Relaxed surfaces of AuPt2Li2In3Zr3 (I-4m2)

Miller indices refer to the conventional cell with roughly a = 4.5 Å, c = 19.2 Å. A slab's termination, or an adsorbate's site, needn't be the most stable one. Unless it was free, the lattice is the bulk crystal's, which may come from another functional.

A (103) slab (3 Au, 9 In, 6 Li, 6 Pt and 9 Zr atoms), relaxed in r2SCAN with the first 11 atoms held:
33
Lattice="4.5804 0 0 -2.2902 11.9729 0 0 0 25.3548" pbc="T T F"
Zr 2.29 4.015 11.271
Zr 0 8.035 11.291
Zr 2.29 11.968 11.251
Pt 2.29 1.361 12.208
Pt 0 5.355 12.21
Au 2.29 9.344 12.209
In 0 2.701 13.147
In 2.29 6.696 13.149
In 0 10.679 13.144
Li 0 0.076 14.104
Li 2.29 4.012 14.065
Zr 0 2.757 7.604
Zr 2.29 6.653 7.622
Zr 0 10.567 7.755
Au 0 0.029 8.347
Pt 2.29 4.012 8.447
Pt 0 7.965 8.483
In 2.29 1.34 9.362
In 0 5.335 9.36
In 2.29 9.322 9.377
Li 0 2.698 10.41
Li 2.29 6.629 10.386
Zr 2.29 9.348 15.049
Zr 2.29 1.383 15.08
Zr 0 5.38 15.098
Pt 0 2.707 15.938
Au 2.29 6.699 15.971
Pt 0 10.707 15.979
In 0 8.041 16.6
In 0 0.073 16.753
In 2.29 4.049 16.774
Li 2.29 1.396 17.935
Li 2.29 9.439 17.893

A (001) slab (4 Au, 12 In, 8 Li, 8 Pt and 12 Zr atoms), relaxed in r2SCAN:
44
Lattice="6.4776 0 0 0 6.4776 0 0 0 34.6107" pbc="T T F"
Au 0 0 7.823
In 1.732 1.732 9.023
In 4.746 4.746 9.023
Zr 4.76 1.718 9.139
Zr 1.718 4.76 9.139
Li 0 0 10.687
Pt 3.239 0 10.794
Pt 0 3.239 10.794
Li 3.239 3.239 10.91
Zr 1.606 1.606 12.402
In 4.866 1.612 12.404
In 1.612 4.866 12.404
Zr 4.871 4.871 12.402
Pt 0 0 14.047
Li 3.239 0 14.003
Li 0 3.239 14.003
Pt 3.239 3.239 14.024
In 1.624 1.624 15.676
Zr 4.858 1.62 15.705
Zr 1.62 4.858 15.705
In 4.854 4.854 15.676
Au 3.239 0 17.305
Au 0 3.239 17.305
Zr 1.619 1.619 18.905
In 4.863 1.615 18.935
In 1.615 4.863 18.935
Zr 4.858 4.858 18.905
Pt 0 0 20.587
Li 3.239 0 20.608
Li 0 3.239 20.608
Pt 3.239 3.239 20.564
In 1.627 1.627 22.207
Zr 4.845 1.633 22.209
Zr 1.633 4.845 22.209
In 4.85 4.85 22.207
Li 0 0 23.701
Pt 3.239 0 23.817
Pt 0 3.239 23.817
Li 3.239 3.239 23.923
Zr 1.521 1.521 25.472
Zr 4.957 4.957 25.472
In 4.971 1.507 25.588
In 1.507 4.971 25.588
Au 3.239 3.239 26.788

A (103) slab (3 Au, 9 In, 6 Li, 6 Pt and 9 Zr atoms), relaxed in r2SCAN with the first 13 atoms held:
33
Lattice="4.5804 0 0 -2.2902 11.9729 0 0 0 26.2153" pbc="T T F"
Li 2.29 4.012 11.213
Li 0 0.076 11.251
Zr 2.29 9.34 12.15
Zr 2.29 1.387 12.17
Zr 0 5.406 12.19
Pt 0 2.727 13.109
Au 2.29 6.716 13.108
Pt 0 10.705 13.106
In 0 0.073 14.045
In 2.29 4.067 14.048
In 0 8.051 14.043
Li 2.29 1.384 14.964
Li 2.29 9.42 15.002
Li 0 2.72 7.486
Zr 0 0.014 8.47
Zr 2.29 4.163 8.507
Zr 0 7.935 8.636
Pt 2.29 1.423 9.17
Au 2.29 9.342 9.244
Pt 0 5.346 9.333
In 0 2.688 10.281
In 2.29 6.709 10.315
In 0 10.709 10.266
Zr 0 2.762 16.027
Zr 2.29 6.728 16.023
Zr 0 10.733 15.997
Pt 0 0.073 16.829
Au 2.29 4.061 16.849
Pt 0 8.121 16.775
In 0 5.47 17.546
In 2.29 1.421 17.687
In 2.29 9.339 17.674
Li 0 10.717 18.863

A (101) slab (3 Au, 9 In, 6 Li, 6 Pt and 9 Zr atoms), relaxed in r2SCAN with the first 11 atoms held:
33
Lattice="4.5804 0 0 -2.2902 10.0693 0 0 0 27.6466" pbc="T T F"
Zr 0 1.036 11.96
Pt 2.29 2.66 12.339
In 0 4.253 12.712
Li 2.29 5.812 13.076
Zr 0 7.47 13.463
Au 2.29 9.027 13.827
In 2.29 0.545 14.197
Li 0 2.173 14.578
Zr 2.29 3.732 14.942
Pt 0 5.326 15.314
In 2.29 6.92 15.686
Li 2.29 6.492 7.214
Zr 0 2.221 7.605
Pt 2.29 3.615 8.112
In 0 5.322 8.192
Zr 0 8.375 9.115
Au 2.29 9.986 9.207
In 2.29 1.463 9.791
Li 0 3.269 10.2
Zr 2.29 4.884 10.445
Pt 0 6.383 10.918
In 2.29 7.99 11.209
Zr 0 0.007 16.518
Pt 2.29 1.622 16.76
In 0 3.139 17.094
Li 2.29 4.758 17.467
Zr 0 6.448 18.006
Au 2.29 7.963 18.36
In 0 9.644 18.755
Zr 2.29 2.589 19.278
Pt 0 4.241 19.511
In 2.29 5.636 20.115
Li 2.29 9.695 20.384

A (102) slab (5 Au, 15 In, 10 Li, 10 Pt and 15 Zr atoms), relaxed in r2SCAN with the first 19 atoms held:
55
Lattice="4.5804 0 0 0 21.6449 0 0 0 26.0832" pbc="T T F"
Zr 0 0.48 11.65
Pt 0 5.924 11.666
In 0 11.33 11.663
Li 0 16.715 11.651
Pt 2.29 1.99 12.355
In 2.29 7.407 12.358
Li 2.29 12.845 12.37
Zr 2.29 18.257 12.371
In 0 3.473 13.048
Zr 0 14.295 13.048
Au 0 19.706 13.048
Li 2.29 4.923 13.726
Zr 2.29 10.333 13.725
Pt 2.29 15.778 13.741
In 2.29 21.183 13.738
Li 0 1.053 14.445
Zr 0 6.466 14.446
Pt 0 11.843 14.43
In 0 17.261 14.433
Zr 0 2.564 7.625
Li 2.29 6.808 8.087
Li 2.29 14.773 8.246
Pt 2.29 3.813 8.399
Zr 2.29 20.131 8.411
In 0 5.475 8.81
Au 0 21.636 8.759
Zr 0 16.399 8.963
In 2.29 1.392 9.639
Pt 2.29 17.704 9.569
Zr 2.29 12.27 9.653
Pt 0 13.804 10.074
In 0 19.228 10.285
Li 0 3.049 10.383
Zr 0 8.27 10.394
Au 2.29 9.795 10.838
Zr 2.29 4.551 10.952
In 2.29 15.245 10.964
In 2.29 13.252 15.032
Au 2.29 7.91 15.123
Zr 2.29 2.517 15.197
Li 0 14.751 15.74
Pt 0 3.972 15.78
In 0 9.418 15.86
Zr 0 20.194 15.929
Pt 2.29 0.056 16.421
In 2.29 5.437 16.387
Zr 2.29 16.236 16.625
In 0 1.43 17.079
Zr 0 12.24 17.073
Au 0 17.667 17.206
Li 2.29 9.181 17.46
Pt 2.29 13.782 17.642
In 2.29 19.201 17.64
Li 2.29 2.989 18.022
In 0 15.059 18.515

A (116) slab (5 Au, 15 In, 10 Li, 10 Pt and 15 Zr atoms), relaxed in r2SCAN:
55
Lattice="6.4776 0 0 0 13.8041 0 0 0 24.2515" pbc="T T F"
Li 1.005 7.022 6.067
Li 0.824 11.635 6.18
In 1.558 0.173 7.449
In 1.577 4.679 7.406
In 1.542 9.319 7.428
Au 3.279 2.451 7.603
Zr 4.919 4.803 7.61
Zr 4.862 9.319 7.618
Zr 4.714 0.035 7.654
Pt 3.259 7.029 7.718
Pt 3.199 11.581 7.734
Zr 1.451 7.033 9.682
Au 6.376 0.154 9.824
Zr 1.551 2.397 9.751
Pt 6.396 4.702 9.844
Li 3.108 4.779 9.817
Li 3.088 9.299 9.809
Zr 1.472 11.652 9.761
In 4.789 2.436 9.888
In 4.816 7.027 9.903
Pt 6.353 9.329 9.862
In 4.814 11.629 9.903
In 1.524 0.135 12.113
Zr 4.739 0.132 12.091
Pt 3.119 2.442 12.149
Li 0.013 2.466 12.146
In 1.56 4.748 12.126
Zr 4.759 4.748 12.126
Li 0.013 7.03 12.106
Pt 3.119 7.054 12.102
In 1.524 9.361 12.138
Au 3.105 11.65 12.126
Zr 4.739 9.364 12.161
In 4.816 2.469 14.348
In 4.814 11.672 14.348
Li 3.088 0.197 14.442
Pt 6.353 0.167 14.39
Li 3.108 4.717 14.435
Pt 6.396 4.795 14.408
In 4.789 7.061 14.363
Au 6.376 9.342 14.427
Zr 1.551 7.1 14.501
Zr 1.472 11.648 14.491
Zr 1.451 2.463 14.57
Pt 3.259 2.467 16.533
Pt 3.199 11.719 16.518
Zr 4.862 0.177 16.634
Zr 4.919 4.693 16.642
Au 3.279 7.045 16.648
Zr 4.714 9.461 16.597
In 1.542 0.177 16.823
In 1.577 4.817 16.845
In 1.558 9.323 16.802
Li 0.824 11.666 18.072
Li 1.005 2.474 18.184

A (110) slab (8 Au, 24 In, 16 Li, 16 Pt and 24 Zr atoms), relaxed in r2SCAN:
88
Lattice="6.4776 0 0 0 19.6107 0 0 0 27.9552" pbc="T T F"
Li 0.316 3.87 6.741
Li 2.866 6.109 6.735
Au 6.237 19.405 7.682
Pt 3.082 3.415 7.813
Pt 0.142 6.621 7.837
In 1.483 1.588 8.943
In 4.848 5.015 9.023
In 1.811 8.386 8.994
In 4.993 11.511 9.012
In 1.61 14.585 8.988
In 4.613 17.621 8.962
Zr 4.852 1.71 9.079
Zr 1.405 17.746 9.145
Zr 1.605 5.006 9.205
Zr 4.77 8.336 9.161
Zr 1.978 11.432 9.229
Zr 4.838 14.575 9.171
Au 3.175 19.53 10.579
Li 3.206 3.304 10.706
Pt 6.414 3.256 10.729
Li 6.463 6.71 10.693
Au 0.062 9.873 10.741
Pt 3.289 6.64 10.802
Li 0.085 13.022 10.798
Li 3.197 16.166 10.821
Pt 6.45 16.231 10.802
Pt 3.275 13.08 10.889
Zr 1.575 1.559 12.229
In 4.784 1.568 12.26
In 1.604 4.939 12.32
Zr 4.864 4.934 12.296
In 1.607 17.953 12.324
Zr 4.828 17.974 12.296
In 4.915 8.248 12.393
Zr 1.659 8.257 12.366
Zr 4.888 11.408 12.445
In 1.645 11.424 12.463
Zr 1.613 14.668 12.461
In 4.879 14.669 12.467
Pt 3.214 3.231 13.866
Li 6.457 3.26 13.855
Li 3.266 6.542 13.942
Au 6.44 19.601 13.891
Pt 0.012 6.568 13.974
Li 6.45 16.348 14.014
Pt 3.227 16.373 13.982
Au 3.276 9.796 14.065
Pt 0.025 13.036 14.089
Li 3.259 13.065 14.1
In 1.594 1.618 15.492
Zr 4.828 1.603 15.51
Zr 1.626 4.862 15.494
In 4.838 4.864 15.489
In 1.632 8.147 15.631
In 1.635 14.745 15.635
Zr 1.579 18.062 15.589
In 4.801 18.053 15.562
Zr 4.888 8.169 15.66
Zr 1.664 11.365 15.726
In 4.932 11.373 15.695
Zr 4.852 14.74 15.66
Pt 6.442 3.275 17.066
Li 0.042 6.36 17.135
Au 3.177 0.068 17.214
Li 3.153 3.217 17.158
Pt 3.267 6.426 17.153
Li 0.033 13.109 17.249
Pt 3.303 13.062 17.226
Pt 6.427 16.445 17.153
Li 3.253 16.516 17.262
Au 0.063 9.725 17.376
Zr 1.261 1.627 18.727
Zr 4.878 4.769 18.784
Zr 1.834 7.941 18.81
Zr 1.634 14.811 18.75
Zr 4.946 18.141 18.794
In 4.723 1.705 18.943
Zr 4.865 11.515 18.877
In 4.869 14.82 18.932
In 1.629 4.779 18.967
In 5.104 7.816 18.994
In 1.755 11.394 19.012
In 1.428 18.191 18.961
Pt 0.157 13.22 20.142
Pt 3.096 16.426 20.118
Au 3.479 9.599 20.273
Li 2.922 13.675 21.214
Li 0.372 15.915 21.22

A (110) slab (8 Au, 24 In, 16 Li, 16 Pt and 24 Zr atoms), relaxed in r2SCAN:
88
Lattice="6.4776 0 0 0 19.6107 0 0 0 27.9552" pbc="T T F"
Li 2.849 6.073 6.712
Li 0.278 3.796 6.784
Au 6.251 19.44 7.674
Pt 3.094 3.405 7.814
Pt 0.141 6.607 7.832
In 1.49 1.594 8.96
In 4.85 5.008 9.033
In 1.805 8.378 8.99
In 4.989 11.512 9.008
In 1.607 14.59 8.987
In 4.626 17.643 8.954
Zr 4.846 1.698 9.089
Zr 1.412 17.755 9.142
Zr 1.61 5.003 9.205
Zr 4.767 8.329 9.159
Zr 1.976 11.436 9.226
Zr 4.833 14.585 9.168
Au 3.175 19.528 10.589
Li 3.207 3.305 10.717
Pt 6.419 3.261 10.736
Li 6.464 6.702 10.698
Au 0.062 9.874 10.732
Pt 3.288 6.639 10.8
Li 0.081 13.03 10.793
Li 3.197 16.181 10.814
Pt 6.449 16.236 10.795
Pt 3.274 13.084 10.883
Zr 1.577 1.561 12.237
In 4.787 1.572 12.266
In 1.605 4.941 12.325
Zr 4.863 4.935 12.3
In 1.604 17.954 12.326
Zr 4.83 17.978 12.298
In 4.915 8.249 12.39
Zr 1.658 8.257 12.364
Zr 4.889 11.41 12.439
In 1.644 11.426 12.456
Zr 1.613 14.673 12.456
In 4.877 14.675 12.461
Pt 3.215 3.235 13.874
Li 6.458 3.263 13.861
Li 3.267 6.545 13.942
Au 6.441 19.604 13.897
Pt 0.011 6.57 13.973
Pt 3.227 16.375 13.982
Li 6.449 16.351 14.013
Au 3.275 9.798 14.058
Pt 0.024 13.04 14.082
Li 3.259 13.068 14.095
In 1.595 1.621 15.499
Zr 4.827 1.605 15.516
Zr 1.626 4.868 15.499
In 4.839 4.869 15.494
In 1.635 8.149 15.629
In 1.634 14.747 15.63
Zr 1.581 18.063 15.591
In 4.801 18.055 15.565
Zr 4.886 8.173 15.658
Zr 1.662 11.367 15.718
In 4.929 11.377 15.689
Zr 4.853 14.741 15.655
Pt 6.442 3.278 17.073
Li 0.042 6.376 17.142
Au 3.176 0.069 17.223
Li 3.158 3.225 17.162
Pt 3.268 6.431 17.16
Li 0.032 13.11 17.238
Pt 3.297 13.067 17.219
Pt 6.428 16.445 17.156
Li 3.252 16.508 17.257
Au 0.064 9.723 17.366
Zr 1.263 1.631 18.73
Zr 1.629 14.808 18.75
Zr 4.884 4.779 18.788
Zr 1.826 7.95 18.814
Zr 4.95 18.135 18.796
In 4.728 1.706 18.947
Zr 4.871 11.504 18.866
In 4.866 14.813 18.923
In 1.631 4.785 18.969
In 5.09 7.837 19.001
In 1.749 11.399 18.995
In 1.434 18.184 18.965
Pt 0.145 13.21 20.141
Pt 3.098 16.412 20.123
Au 3.465 9.635 20.281
Li 2.961 13.601 21.172
Li 0.39 15.878 21.243
